Relaxed structures from a DFT study of an O vacancy holding one H in amorphous In-Ga oxide (In:Ga = 2:1)

They can include metastable forms and reference structures, such as a clean host or a free molecule. Learned potentials proposed many of the starting structures, and made any amorphous part.

A periodic cell (Ga24HIn48O107, charge -1), relaxed in r2SCAN:
180
Lattice="13.1881 0 0 0 13.1881 0 0 0 13.1881" pbc="T T T"
In 2.446 0.889 0.198
In 8.358 0.925 0.228
O 12.064 10.393 0.24
O 2.72 11.948 0.433
O 7.529 7.399 0.452
O 10.592 8.067 0.545
In 0.695 11.356 0.48
O 10.323 12.747 0.46
Ga 4.357 11.155 0.784
O 3.758 3.589 0.915
Ga 0.836 7.179 0.881
O 11.894 3.229 1.013
In 9.897 4.035 0.988
Ga 8.879 8.504 0.979
O 8.271 10.255 1.004
In 11.733 1.084 1.056
O 2.597 6.702 1.147
O 0.628 0.43 1.233
O 6.445 2.007 1.341
Ga 0.238 4.141 1.25
O 7.552 4.759 1.474
Ga 11.815 9.185 1.621
O 9.529 2.107 1.669
O 0.48 8.808 1.701
O 7.808 12.974 1.944
O 3.569 0.897 2.044
O 13.072 5.893 1.983
O 5.678 8.493 1.975
In 9.533 11.813 2.187
In 5.8 0.263 2.442
O 5.197 11.405 2.423
Ga 6.872 3.398 2.472
In 6.923 6.686 2.478
O 1.294 3.596 2.642
O 4.917 5.958 2.586
In 3.753 7.636 2.609
O 10.109 5.231 2.736
O 0.708 11.339 2.68
O 8.385 8.24 2.79
O 3.136 9.595 2.782
In 6.861 10.06 2.836
In 3.3 2.902 2.91
O 11.006 10.431 2.877
O 11.001 0.157 3.003
In 1.891 13.111 3.109
O 11.604 8.008 3.156
Ga 11.536 6.198 3.349
O 5.312 3.426 3.488
In 1.174 9.394 3.584
In 9.664 1.696 3.683
In 1.315 5.329 3.83
O 8.542 10.779 3.887
O 7.935 3.035 3.988
O 1.955 7.341 3.977
In 9.905 8.821 4.074
In 12.211 11.916 4.058
Ga 3.971 10.396 4.211
Ga 4.962 5.233 4.302
O 7.042 5.719 4.286
O 0.374 0.21 4.543
O 5.719 0.66 4.457
O 2.62 1.546 4.503
O 3.125 4.517 4.521
O 3.124 11.972 4.497
In 9.004 4.943 4.625
O 5.66 9.862 4.644
O 10.593 3.292 4.738
O 12.652 5.566 4.711
O 10.057 6.767 5.026
O 8.887 0.435 5.118
O 0.099 10.278 5.162
In 6.195 2.546 5.266
O 4.651 6.906 5.28
O 2.823 9.581 5.569
In 4.039 0.262 5.668
Ga 1.164 1.265 5.811
In 9.083 11.573 5.796
O 11.158 11.837 5.948
O 5.418 4.426 6.019
In 2.782 7.479 5.954
O 9.88 9.403 6.056
Ga 11.365 2.921 6.32
O 7.327 8.054 6.292
Ga 6.419 9.607 6.286
In 1.594 11.108 6.46
O 4.514 2.082 6.633
In 3.32 3.884 6.628
In 6.273 6.263 6.585
O 1.658 5.773 6.731
In 12.744 6.213 6.679
O 7.25 11.205 6.678
Ga 8.869 1.175 6.766
O 12.455 1.454 6.758
O 1.539 2.79 6.795
O 8.276 5.345 6.758
In 11.825 9.923 6.795
O 2.141 13.117 6.83
In 9.262 7.47 6.904
O 7.281 2.057 7.025
O 9.876 2.593 7.333
O 12.928 8.198 7.287
O 12.121 4.208 7.484
O 4.869 12.607 7.534
O 9.422 12.917 7.718
O 10.913 6.636 7.934
O 13.03 11.329 7.896
O 2.965 7.78 7.973
O 5.503 9.735 7.973
In 11.629 12.946 8.049
In 8.3 3.755 8.121
Ga 6.34 11.579 8.296
In 5.607 1.602 8.352
In 0.245 2.688 8.418
O 2.491 10.658 8.384
O 3.765 4.696 8.503
Ga 3.726 9.306 8.527
O 5.855 6.505 8.643
O 10.848 9.425 8.661
In 3.112 12.738 8.815
In 2.204 6.029 8.854
Ga 11.304 5.111 9.031
O 8.483 8.131 8.965
Ga 12.014 7.937 9.063
O 6.593 3.304 9.312
O 13.03 6.129 9.293
O 6.595 0.003 9.385
O 9.451 4.899 9.449
O 7.837 10.894 9.425
O 12.255 1.325 9.496
O 3.84 1.444 9.481
Ga 9.354 9.768 9.642
In 6.385 8.22 9.713
O 1.273 12.93 9.707
O 8.931 1.924 9.788
O 1.526 3.605 9.752
In 8.739 12.907 9.759
In 0.663 10.89 9.881
O 10.735 12.194 9.929
In 5.322 4.937 9.996
Ga 9.011 6.625 10.001
O 4.28 8.757 10.2
O 13.11 8.922 10.164
O 11.847 3.981 10.408
O 4.288 11.652 10.35
O 10.664 7.194 10.616
Ga 2.852 2.496 10.661
O 7.4 6.526 10.801
In 10.723 2.306 10.889
O 2.092 6.324 10.948
Ga 0.136 0.582 10.999
Ga 7.69 2.698 10.983
In 0.432 4.874 11.071
O 3.924 3.896 11.306
Ga 3.749 10.154 11.295
In 5.424 13.114 11.294
O 1.927 10.062 11.416
O 6.586 9.222 11.535
O 9.55 10.007 11.47
O 1.48 1.712 11.702
O 6.576 4.011 11.745
In 1.08 8.142 11.687
O 13.082 12 11.687
O 8.466 12.663 11.817
O 6.713 1.438 11.918
In 10.953 11.582 11.977
O 4.041 1.244 12.15
O 11.896 1.187 12.124
In 7.651 10.824 12.203
O 9.134 2.72 12.311
O 5.112 6.242 12.432
Ga 10.877 6.748 12.401
H 12.245 5.991 12.508
O 9.577 5.504 12.738
In 7.444 5.589 12.651
In 5.242 2.785 12.892
O 1.189 4.579 12.945
In 3.259 5.287 12.893
O 5.791 11.858 12.936
In 5.583 8.154 13.005
O 4.088 9.59 13.034

A periodic cell (Ga24HIn48O107, charge -1), relaxed in HSE06:
180
Lattice="13.1881 0 0 0 13.1881 0 0 0 13.1881" pbc="T T T"
In 2.463 0.843 0.19
In 8.383 0.92 0.216
O 12.079 10.4 0.256
O 2.712 11.922 0.421
O 10.336 12.737 0.442
O 7.52 7.379 0.48
O 10.572 8.088 0.527
In 0.665 11.409 0.524
Ga 4.367 11.158 0.764
O 3.808 3.619 0.925
Ga 0.824 7.201 0.871
In 11.736 1.082 1.044
O 11.921 3.221 1.038
In 9.926 4.023 0.995
Ga 8.864 8.488 0.998
O 8.27 10.242 1.007
O 2.589 6.726 1.108
O 0.621 0.409 1.222
Ga 0.258 4.157 1.24
O 6.423 2.005 1.366
O 7.51 4.763 1.479
Ga 11.802 9.187 1.627
O 9.546 2.106 1.666
O 0.456 8.791 1.751
O 7.833 12.984 1.921
O 3.527 0.912 2.038
O 13.068 5.898 1.964
O 5.669 8.499 1.968
In 9.543 11.81 2.175
O 5.229 11.42 2.389
In 5.841 0.258 2.454
Ga 6.848 3.406 2.483
In 6.893 6.682 2.484
O 1.334 3.653 2.632
O 4.887 5.996 2.645
In 3.729 7.655 2.559
O 10.12 5.201 2.745
O 0.718 11.351 2.702
O 8.356 8.241 2.804
O 3.142 9.604 2.791
In 6.856 10.053 2.832
In 3.31 2.909 2.908
O 11.003 10.431 2.882
O 10.998 0.154 2.99
O 11.535 7.985 3.123
In 1.897 13.122 3.125
Ga 11.554 6.18 3.304
O 5.298 3.442 3.509
In 1.189 9.413 3.595
In 9.668 1.7 3.678
In 1.328 5.339 3.864
O 8.532 10.789 3.865
O 7.928 3.031 3.982
O 1.979 7.343 3.969
In 9.886 8.802 4.074
In 12.21 11.925 4.059
Ga 3.969 10.394 4.225
Ga 4.958 5.246 4.341
O 7.039 5.707 4.275
O 5.714 0.681 4.448
O 0.367 0.229 4.531
O 2.623 1.551 4.506
O 3.167 11.992 4.472
O 3.12 4.519 4.561
In 8.993 4.947 4.62
O 5.66 9.861 4.639
O 12.655 5.601 4.699
O 10.574 3.28 4.756
O 10.019 6.762 5.041
O 8.908 0.443 5.119
O 0.103 10.287 5.168
In 6.202 2.552 5.27
O 4.661 6.884 5.365
O 2.797 9.593 5.553
In 4.044 0.267 5.663
Ga 1.17 1.258 5.811
In 9.083 11.577 5.764
In 2.789 7.49 5.944
O 11.146 11.819 5.922
O 5.43 4.412 6.038
O 9.868 9.395 6.039
Ga 11.351 2.915 6.334
O 7.307 8.038 6.335
Ga 6.428 9.605 6.278
In 1.572 11.1 6.481
O 4.522 2.074 6.634
In 3.329 3.856 6.629
In 6.269 6.244 6.635
O 1.617 5.835 6.721
In 12.713 6.229 6.672
O 7.267 11.204 6.659
Ga 8.874 1.167 6.771
O 12.448 1.455 6.769
O 1.541 2.783 6.795
O 8.255 5.328 6.763
In 11.799 9.936 6.792
O 2.142 13.099 6.813
In 9.248 7.467 6.9
O 7.282 2.04 7.019
O 9.862 2.594 7.342
O 12.88 8.209 7.278
O 12.114 4.208 7.483
O 4.878 12.627 7.533
O 9.45 12.924 7.726
O 10.893 6.636 7.934
O 5.501 9.771 7.939
O 13.009 11.331 7.901
O 2.977 7.81 7.955
In 8.293 3.748 8.121
In 11.634 12.958 8.079
In 5.614 1.566 8.34
Ga 6.356 11.577 8.278
In 0.246 2.697 8.405
O 2.504 10.665 8.367
O 3.71 4.719 8.478
Ga 3.753 9.325 8.513
O 5.878 6.444 8.7
O 10.82 9.428 8.65
In 2.181 6.084 8.819
In 3.117 12.737 8.815
Ga 11.303 5.115 9.033
O 8.47 8.118 8.975
Ga 11.995 7.948 9.053
O 6.589 3.273 9.299
O 13.019 6.13 9.271
O 9.447 4.897 9.434
O 7.853 10.907 9.396
O 6.602 13.181 9.386
O 12.279 1.338 9.497
O 3.844 1.44 9.475
Ga 9.33 9.758 9.634
O 1.275 12.907 9.699
O 8.942 1.917 9.808
O 1.51 3.553 9.774
In 6.399 8.161 9.766
In 8.749 12.9 9.765
In 0.675 10.881 9.878
In 5.275 4.857 9.955
Ga 9.025 6.617 10.002
O 10.75 12.246 9.958
O 4.341 8.774 10.17
O 13.081 8.934 10.162
O 11.841 3.999 10.422
O 4.282 11.672 10.356
O 10.67 7.177 10.623
Ga 2.851 2.47 10.671
In 10.737 2.308 10.887
O 2.06 6.341 10.9
O 7.452 6.559 10.857
Ga 0.142 0.57 10.996
Ga 7.699 2.69 10.993
In 0.449 4.871 11.046
O 3.911 3.892 11.302
O 1.964 10.006 11.326
Ga 3.776 10.15 11.275
In 5.441 13.117 11.292
O 9.554 10.036 11.45
O 6.611 9.22 11.552
O 1.505 1.661 11.714
O 6.573 4.011 11.727
In 1.062 8.144 11.666
O 13.096 11.989 11.691
O 8.435 12.663 11.813
O 6.719 1.444 11.935
In 10.975 11.565 11.971
O 11.912 1.204 12.122
O 4.059 1.246 12.155
In 7.664 10.822 12.219
O 9.148 2.708 12.312
Ga 10.864 6.741 12.412
H 12.24 5.994 12.542
O 5.109 6.254 12.475
In 7.437 5.576 12.665
O 9.573 5.493 12.776
In 5.254 2.781 12.897
O 1.199 4.585 12.924
In 3.274 5.283 12.907
O 5.79 11.848 12.906
In 5.599 8.159 13.011
O 4.108 9.594 13.014

A periodic cell (Ga24HIn48O107, charge +1), relaxed in r2SCAN:
180
Lattice="13.1881 0 0 0 13.1881 0 0 0 13.1881" pbc="T T T"
In 2.523 0.724 0.197
In 8.185 1.05 0.186
O 10.107 12.997 0.335
O 7.472 7.357 0.394
O 11.901 10.679 0.374
In 0.704 11.211 0.368
O 2.144 6.973 0.509
O 10.506 8.23 0.613
Ga 0.235 6.993 0.753
O 3.594 3.609 0.878
O 2.62 11.87 0.937
In 11.805 0.965 0.999
Ga 8.77 8.508 1.021
O 8.149 10.258 0.957
O 0.622 0.332 1.124
Ga 4.041 10.687 1.075
In 9.984 4.082 1.161
O 6.324 1.999 1.27
O 11.846 3.066 1.281
O 0.335 8.771 1.425
O 7.562 4.817 1.454
Ga 0.149 4.084 1.571
Ga 11.705 9.325 1.635
O 9.01 2.371 1.808
O 7.655 12.963 1.812
O 5.574 8.463 1.853
O 3.57 0.93 2.032
In 9.383 11.888 2.142
O 12.935 5.828 2.165
In 3.459 7.62 2.2
In 5.669 0.226 2.4
Ga 7.053 3.3 2.397
In 6.751 6.671 2.393
O 5.19 11.323 2.404
O 4.671 6.001 2.513
O 3.064 9.614 2.674
O 0.529 11.199 2.663
O 10.071 5.374 2.799
O 8.277 8.258 2.817
O 10.899 0.206 2.906
In 3.326 2.917 2.935
O 1.283 3.623 2.888
In 6.779 9.987 2.877
O 10.826 10.509 2.876
In 1.897 12.938 3.012
O 11.693 8.166 3.27
O 5.384 3.477 3.401
Ga 11.481 6.329 3.497
In 0.957 9.26 3.496
In 9.643 1.752 3.719
O 1.935 7.315 3.833
O 8.439 10.81 3.924
In 12.155 11.922 4.02
O 7.926 3.103 4.088
In 9.834 8.915 4.1
In 1.293 5.278 4.22
O 6.934 5.805 4.239
Ga 3.892 10.28 4.223
Ga 4.966 5.258 4.269
O 0.37 0.209 4.405
O 5.725 0.651 4.406
O 2.667 1.483 4.461
O 3.094 11.895 4.457
O 3.194 4.471 4.576
In 8.903 5.023 4.601
O 10.579 3.377 4.69
O 5.585 9.765 4.691
O 12.553 5.665 4.859
O 9.999 6.87 4.986
O 8.906 0.466 5.183
In 6.204 2.533 5.228
O 0.034 10.247 5.178
O 4.661 6.844 5.372
O 2.74 9.518 5.527
In 4.051 0.202 5.607
Ga 1.195 1.278 5.682
In 8.99 11.588 5.846
In 2.814 7.484 5.939
O 11.12 11.874 5.915
O 5.463 4.387 6.039
O 9.876 9.443 6.147
Ga 11.365 3.047 6.263
Ga 6.341 9.563 6.353
In 1.565 11.086 6.416
O 1.589 5.825 6.534
O 7.288 8.032 6.471
O 12.488 1.558 6.579
O 4.57 1.998 6.631
In 3.431 3.814 6.639
O 1.591 2.814 6.711
O 8.294 5.377 6.745
In 6.237 6.226 6.666
Ga 8.889 1.204 6.844
In 12.697 6.367 6.799
O 7.192 11.13 6.795
O 2.063 13.113 6.776
In 9.272 7.444 6.905
In 11.815 9.968 6.889
O 7.333 2.158 7.034
O 4.722 12.317 7.328
O 9.964 2.598 7.362
O 12.16 4.248 7.471
O 12.978 8.332 7.473
In 11.7 13.075 7.72
O 9.496 12.919 7.798
O 13.018 11.433 7.935
O 10.913 6.715 8.033
O 2.964 7.651 8.021
O 5.443 9.574 8.121
In 8.382 3.817 8.159
In 0.283 2.712 8.311
In 5.677 1.83 8.387
O 2.425 10.592 8.355
Ga 6.113 11.534 8.362
O 3.683 4.685 8.544
Ga 3.614 9.213 8.64
In 3.167 12.709 8.681
In 2.043 5.899 8.796
O 5.894 6.512 8.757
O 8.692 8.188 8.96
O 11.095 9.646 8.966
Ga 11.436 5.088 9.088
O 6.522 0.066 9.18
O 13.112 6.137 9.161
O 12.446 1.156 9.327
O 6.551 3.543 9.32
Ga 12.252 8.014 9.293
O 3.872 1.425 9.368
O 9.559 4.97 9.492
O 7.817 10.869 9.474
In 6.625 8.22 9.595
Ga 9.403 9.831 9.616
O 8.722 2.048 9.671
In 8.503 12.948 9.764
O 1.456 3.47 9.853
In 0.765 10.822 9.901
O 1.556 12.788 9.914
Ga 9.333 6.731 10.032
O 4.605 11.631 10.042
In 5.212 5.082 10.155
O 11.786 3.711 10.293
O 0.384 8.81 10.389
O 3.757 8.888 10.449
O 10.394 13.015 10.511
Ga 2.921 2.379 10.589
In 10.569 1.988 10.731
O 10.993 7.231 10.735
Ga 0.19 0.451 10.861
Ga 7.62 2.906 10.949
O 7.76 6.752 10.924
H 0.994 6.182 10.97
O 1.959 6.313 10.993
O 3.866 3.807 11.313
In 5.542 13.089 11.296
O 6.295 9.214 11.384
Ga 4.001 10.478 11.439
O 9.512 10.119 11.454
O 12.899 11.97 11.534
In 0.149 3.33 11.597
O 1.53 1.647 11.7
In 2.102 8.355 11.729
O 6.56 1.673 11.779
O 6.59 4.259 11.825
O 2.035 10.504 11.77
O 7.665 12.644 11.817
O 4.654 6.311 12
In 10.859 11.642 12.022
O 4.05 1.144 12.117
O 12.168 1.547 12.066
In 7.547 10.653 12.135
O 9.104 2.706 12.241
In 7.943 5.564 12.615
Ga 11.305 6.928 12.582
O 5.092 11.396 12.694
In 2.985 5.179 12.798
O 10.046 5.534 12.847
In 5.159 2.866 12.88
In 5.512 7.973 12.861
O 0.889 4.488 13.089
O 3.776 9.15 13.155

A periodic cell (Ga24HIn48O107, charge +1), relaxed in HSE06:
180
Lattice="13.1881 0 0 0 13.1881 0 0 0 13.1881" pbc="T T T"
O 3.713 9.046 0.091
In 2.526 0.702 0.202
In 8.199 1.055 0.203
O 10.124 12.986 0.344
O 7.45 7.351 0.39
O 11.921 10.656 0.361
In 0.689 11.246 0.399
O 2.099 6.942 0.49
O 10.481 8.24 0.593
Ga 0.209 6.996 0.771
O 3.638 3.647 0.885
O 8.164 10.255 0.939
O 2.614 11.863 0.942
In 11.801 0.973 1.003
Ga 8.749 8.497 1.024
O 0.606 0.31 1.107
Ga 4.036 10.675 1.073
In 10.002 4.08 1.179
O 6.319 2.009 1.296
O 11.863 3.064 1.273
O 7.521 4.831 1.46
O 0.318 8.756 1.477
Ga 0.162 4.087 1.552
Ga 11.688 9.315 1.634
O 9.052 2.366 1.797
O 5.603 8.497 1.84
O 7.675 12.98 1.82
O 3.546 0.947 2.034
In 3.448 7.677 2.114
In 9.393 11.89 2.139
O 12.923 5.815 2.166
In 5.682 0.235 2.411
Ga 6.994 3.34 2.411
In 6.718 6.69 2.393
O 5.223 11.346 2.355
O 4.641 6.075 2.545
O 3.08 9.635 2.711
O 0.542 11.213 2.674
O 10.061 5.342 2.818
O 8.262 8.264 2.816
O 10.899 0.21 2.91
In 3.32 2.932 2.938
O 1.308 3.665 2.87
In 6.779 10.002 2.864
O 10.835 10.519 2.872
In 1.915 12.939 3.024
O 11.609 8.142 3.243
O 5.347 3.51 3.419
Ga 11.456 6.315 3.508
In 0.989 9.29 3.495
In 9.626 1.753 3.712
O 1.944 7.353 3.829
O 8.443 10.81 3.908
In 12.163 11.929 4.013
O 7.9 3.103 4.068
In 9.814 8.906 4.09
In 1.298 5.328 4.182
O 6.914 5.806 4.223
Ga 4.938 5.296 4.284
Ga 3.905 10.287 4.256
O 0.384 0.206 4.399
O 5.717 0.694 4.4
O 3.156 11.926 4.427
O 2.671 1.496 4.467
O 3.17 4.499 4.6
In 8.868 5.02 4.599
O 10.548 3.358 4.706
O 5.603 9.78 4.696
O 12.569 5.691 4.851
O 9.964 6.847 4.987
O 8.919 0.469 5.188
In 6.192 2.562 5.237
O 0.051 10.247 5.176
O 4.664 6.855 5.418
In 4.06 0.22 5.604
O 2.756 9.548 5.558
Ga 1.206 1.271 5.68
In 9.002 11.593 5.818
In 2.819 7.51 5.933
O 11.121 11.855 5.902
O 5.444 4.398 6.044
O 9.88 9.425 6.126
Ga 11.354 3.036 6.267
Ga 6.359 9.553 6.355
O 1.588 5.879 6.543
O 7.282 8.016 6.519
In 1.55 11.07 6.454
O 12.482 1.551 6.571
O 4.572 2.009 6.642
In 3.42 3.814 6.646
O 1.6 2.787 6.733
In 6.223 6.215 6.698
Ga 8.889 1.205 6.849
O 8.264 5.361 6.752
In 12.699 6.362 6.794
O 7.214 11.126 6.771
O 2.069 13.088 6.761
In 9.272 7.423 6.9
In 11.811 9.952 6.872
O 7.328 2.152 7.031
O 4.737 12.346 7.328
O 9.951 2.605 7.362
O 12.173 4.231 7.465
O 12.969 8.324 7.457
In 11.71 13.069 7.694
O 9.522 12.932 7.799
O 13.008 11.418 7.923
O 10.92 6.696 8.008
O 2.995 7.694 8.014
O 5.47 9.601 8.136
In 8.376 3.807 8.169
In 0.279 2.697 8.309
Ga 6.144 11.549 8.323
In 5.681 1.81 8.386
O 2.437 10.599 8.372
O 3.648 4.704 8.543
Ga 3.647 9.24 8.657
In 3.168 12.725 8.669
In 2.054 5.97 8.766
O 5.878 6.502 8.784
O 11.105 9.622 8.941
O 8.709 8.172 8.97
Ga 11.452 5.074 9.075
O 13.122 6.138 9.146
O 6.539 0.055 9.177
O 12.454 1.131 9.307
O 6.539 3.523 9.322
Ga 12.268 8.008 9.282
O 3.881 1.423 9.374
O 7.864 10.88 9.444
O 9.579 4.962 9.465
In 6.661 8.182 9.605
Ga 9.424 9.823 9.596
O 8.718 2.05 9.674
In 8.513 12.943 9.765
O 1.441 3.4 9.864
In 0.757 10.816 9.898
O 1.554 12.765 9.899
Ga 9.355 6.708 10.032
O 4.569 11.688 10.045
In 5.197 5.058 10.161
O 11.792 3.699 10.29
O 0.404 8.809 10.373
O 3.764 8.934 10.481
Ga 2.915 2.362 10.591
O 10.369 13.039 10.554
In 10.563 1.992 10.74
O 11.006 7.21 10.734
Ga 0.193 0.44 10.846
H 1.011 6.19 10.946
O 7.787 6.714 10.921
Ga 7.613 2.883 10.958
O 1.971 6.331 10.966
O 3.861 3.789 11.318
In 5.553 13.072 11.317
O 6.368 9.182 11.383
O 9.554 10.137 11.425
Ga 3.905 10.565 11.393
O 12.897 11.964 11.516
In 0.154 3.298 11.589
O 1.545 1.606 11.711
In 2.112 8.349 11.743
O 6.57 1.652 11.811
O 6.59 4.24 11.826
O 2.014 10.491 11.798
O 7.632 12.61 11.821
O 4.654 6.315 12.002
In 10.878 11.65 12.029
O 4.069 1.121 12.148
O 12.174 1.542 12.055
In 7.607 10.623 12.112
O 9.099 2.675 12.233
In 7.92 5.558 12.63
Ga 11.28 6.921 12.59
O 5.016 11.333 12.672
In 2.989 5.173 12.791
In 5.5 8.002 12.841
In 5.159 2.851 12.885
O 10.02 5.523 12.87
O 0.904 4.448 13.067

A periodic cell (Ga24HIn48O107, charge +1), relaxed in r2SCAN:
180
Lattice="13.1881 0 0 0 13.1881 0 0 0 13.1881" pbc="T T T"
O 0.774 4.467 0.043
O 0.392 8.926 0.047
O 3.637 9.016 0.104
In 2.506 0.66 0.167
In 8.162 1.065 0.184
In 0.689 11.167 0.256
O 10.041 13.053 0.307
O 7.515 7.443 0.401
Ga 0.258 6.387 0.485
O 11.771 10.898 0.473
O 10.641 8.273 0.668
O 2.081 6.761 0.776
O 3.595 3.649 0.865
O 8.218 10.275 0.939
In 11.789 0.887 0.982
Ga 8.875 8.531 1.03
Ga 3.975 10.623 1.102
O 2.542 11.827 1.075
O 0.61 0.263 1.161
In 9.937 4.1 1.16
O 6.313 2.01 1.268
O 11.744 2.958 1.377
O 7.566 4.846 1.472
Ga 0.069 3.897 1.727
Ga 11.841 9.499 1.718
O 8.944 2.397 1.83
O 7.632 12.957 1.794
O 5.589 8.52 1.867
O 3.591 0.962 1.975
In 9.356 11.874 2.114
O 12.911 5.683 2.193
In 3.425 7.596 2.213
In 5.67 0.222 2.389
Ga 7.079 3.303 2.401
In 6.776 6.719 2.399
O 0.205 10.531 2.447
O 5.149 11.332 2.386
O 4.725 6.044 2.535
O 3.005 9.569 2.74
O 10.102 5.429 2.786
O 8.305 8.282 2.807
O 10.883 0.146 2.899
In 3.359 2.947 2.909
In 6.746 10.017 2.884
O 1.254 3.48 2.998
O 10.72 10.453 2.959
In 2.022 12.995 3.004
O 12.053 8.179 3.164
O 5.414 3.497 3.395
Ga 11.562 6.362 3.46
In 9.657 1.758 3.705
In 0.923 9.065 3.77
O 1.959 7.232 3.904
O 8.368 10.839 3.94
In 12.122 11.838 4.001
O 7.946 3.135 4.115
In 9.788 8.934 4.126
O 0.43 0.029 4.334
In 1.295 5.213 4.266
Ga 4.987 5.283 4.272
O 6.968 5.849 4.255
Ga 3.841 10.216 4.27
O 5.7 0.681 4.39
O 2.652 1.439 4.418
O 3.237 4.45 4.542
O 3.073 11.855 4.492
O 10.627 3.381 4.649
In 8.945 5.058 4.569
O 5.551 9.772 4.72
O 12.558 5.699 4.888
O 10.069 6.963 4.928
O 8.888 0.48 5.158
In 6.195 2.566 5.226
O 0.012 10.31 5.216
O 4.683 6.87 5.395
O 2.636 9.445 5.54
In 4.054 0.217 5.611
Ga 1.176 1.242 5.638
In 8.966 11.611 5.846
O 11.099 11.897 5.906
In 2.838 7.407 6.049
O 5.469 4.42 6.054
Ga 11.393 3.058 6.236
O 9.867 9.477 6.16
O 7.339 8.06 6.439
Ga 6.341 9.565 6.367
In 1.567 11.105 6.435
O 12.516 1.54 6.485
O 1.655 5.709 6.48
O 4.551 2.042 6.62
In 6.302 6.247 6.633
O 1.618 2.786 6.672
In 3.406 3.907 6.675
O 8.373 5.399 6.71
Ga 8.882 1.224 6.815
In 12.811 6.348 6.849
O 7.176 11.142 6.812
O 2.057 13.128 6.766
In 9.323 7.46 6.906
In 11.803 9.996 6.905
O 7.336 2.186 7.024
O 9.985 2.598 7.322
O 4.713 12.339 7.32
O 12.996 8.36 7.43
O 12.18 4.224 7.485
In 11.688 13.112 7.692
O 9.487 12.944 7.779
O 13.012 11.476 7.928
O 10.953 6.737 8.033
In 8.409 3.83 8.14
O 2.878 7.618 8.125
O 5.426 9.562 8.121
In 0.342 2.722 8.28
In 5.671 1.864 8.372
O 2.449 10.612 8.361
Ga 6.095 11.554 8.369
O 3.676 4.717 8.609
O 5.916 6.521 8.724
Ga 3.595 9.182 8.672
In 3.168 12.751 8.672
O 11.094 9.652 8.94
O 8.697 8.187 8.958
Ga 11.456 5.107 9.095
O 13.129 6.16 9.108
O 6.529 0.099 9.161
In 2.061 5.888 9.19
O 12.437 1.217 9.295
O 6.579 3.557 9.304
Ga 12.265 8.023 9.264
O 3.868 1.458 9.361
O 9.574 4.987 9.468
O 7.835 10.886 9.476
In 6.622 8.218 9.604
Ga 9.406 9.834 9.585
O 8.747 2.073 9.658
In 8.503 12.974 9.743
O 1.463 3.509 9.866
In 0.771 10.873 9.86
O 1.53 12.865 9.867
Ga 9.339 6.736 10.049
O 4.647 11.668 9.997
In 5.268 5.094 10.153
O 11.778 3.775 10.355
O 0.34 8.886 10.357
O 3.779 8.902 10.485
O 10.398 13.052 10.486
Ga 2.938 2.402 10.604
In 10.583 2.028 10.739
Ga 0.176 0.494 10.848
O 10.991 7.236 10.762
Ga 7.645 2.902 10.947
O 7.742 6.749 10.897
O 2.067 6.362 11.231
O 3.905 3.815 11.316
In 5.562 13.077 11.308
O 6.311 9.243 11.386
O 9.566 10.106 11.424
Ga 3.968 10.539 11.358
O 12.893 11.986 11.515
In 0.171 3.396 11.607
O 1.538 1.687 11.718
O 2.098 10.629 11.68
O 6.571 1.663 11.775
O 6.616 4.219 11.82
In 2.019 8.388 11.763
O 7.647 12.618 11.809
In 10.828 11.693 11.999
O 4.05 1.116 12.118
O 12.192 1.564 12.064
O 4.893 6.272 12.106
In 7.623 10.623 12.11
O 9.119 2.694 12.245
H 12.919 8.983 12.523
In 7.83 5.625 12.633
Ga 11.261 6.869 12.618
O 4.97 11.35 12.705
In 3.092 5.273 12.787
In 5.155 2.862 12.88
O 9.941 5.553 12.859
In 5.5 8.065 12.894
